Relaxed surfaces of Ba2PdGeSi2 (Pmm2)

Miller indices refer to the conventional cell with roughly a = 4.1 Å, b = 5.0 Å, c = 7.5 Å. A slab's termination, or an adsorbate's site, needn't be the most stable one. Unless it was free, the lattice is the bulk crystal's, which may come from another functional.

A (111) slab (6 Ba, 3 Ge, 3 Pd and 6 Si atoms), relaxed in RPBE with the first 10 atoms held:
18
Lattice="6.6101 0 0 2.672 8.3339 0 0 0 22.7997" pbc="T T F"
Si 3.506 5.956 6.79
Pd 1.899 1.727 7.096
Ba 6.738 7.086 7.056
Ba 5.408 2.932 7.17
Ge 2.052 4.208 7.698
Si 3.319 8.12 7.673
Pd 5.907 0.406 9.638
Si 7.243 4.767 9.72
Ba 2.602 1.631 10.156
Ba 3.938 5.813 10.162
Ge 5.945 2.818 10.673
Si 7.267 7.001 10.694
Si 4.496 3.443 12.652
Pd 5.924 7.479 12.655
Ba 6.442 0.365 13.246
Ba 7.783 4.529 13.309
Si 4.502 5.69 13.421
Ge 3.144 1.586 13.526

A (111) slab with CO added as an adsorbate (6 Ba, 1 C, 3 Ge, 1 O, 3 Pd and 6 Si atoms), relaxed in RPBE with the first 10 atoms held:
20
Lattice="6.6101 0 0 2.672 8.3339 0 0 0 22.7997" pbc="T T F"
Ge 3.132 1.584 6.779
Si 4.495 5.698 6.879
Ba 7.77 4.532 6.994
Ba 6.428 0.366 7.071
Si 4.485 3.448 7.641
Pd 5.917 7.476 7.666
Ge 5.907 2.828 9.638
Si 7.243 6.985 9.643
Ba 2.602 1.631 10.144
Ba 3.938 5.813 10.138
Si 7.25 4.744 10.548
Pd 5.863 0.4 10.691
Ge 2.049 4.175 12.566
Si 3.365 8.2 12.601
Ba 5.414 2.946 13.198
Ba 6.799 7.069 13.346
Si 3.523 5.982 13.435
Pd 2.008 1.725 13.572
C 3.157 1.405 15.082
O 4.202 0.948 15.444

A (111) slab with CO added as an adsorbate (6 Ba, 1 C, 3 Ge, 1 O, 3 Pd and 6 Si atoms), relaxed in RPBE with the first 10 atoms held:
20
Lattice="6.6101 0 0 2.672 8.3339 0 0 0 22.7997" pbc="T T F"
Si 3.506 5.956 6.79
Pd 1.899 1.727 7.096
Ba 6.738 7.086 7.056
Ba 5.408 2.932 7.17
Ge 2.052 4.208 7.698
Si 3.319 8.12 7.673
Pd 5.907 0.406 9.638
Si 7.243 4.767 9.72
Ba 2.602 1.631 10.156
Ba 3.938 5.813 10.162
Ge 5.912 2.805 10.666
Si 7.328 6.968 10.714
Pd 5.926 7.511 12.603
Si 4.482 3.296 12.663
Ba 7.782 4.493 13.322
Ba 6.357 0.306 13.423
Si 4.621 5.656 13.38
Ge 3.046 1.585 13.584
C 3.386 5.921 14.614
O 2.51 6.404 15.331

A (111) slab (6 Ba, 3 Ge, 3 Pd and 6 Si atoms), relaxed in RPBE with the first 10 atoms held:
18
Lattice="6.6101 0 0 2.672 8.3339 0 0 0 22.7997" pbc="T T F"
Ge 3.132 1.584 6.779
Si 4.495 5.698 6.879
Ba 7.77 4.532 6.994
Ba 6.428 0.366 7.071
Si 4.485 3.448 7.641
Pd 5.917 7.476 7.666
Ge 5.907 2.828 9.638
Si 7.243 6.985 9.643
Ba 2.602 1.631 10.144
Ba 3.938 5.813 10.138
Si 7.244 4.744 10.577
Pd 5.876 0.387 10.723
Ge 2.062 4.193 12.593
Si 3.309 8.109 12.655
Ba 5.412 2.921 13.138
Pd 1.894 1.715 13.233
Ba 6.734 7.065 13.258
Si 3.509 5.932 13.52
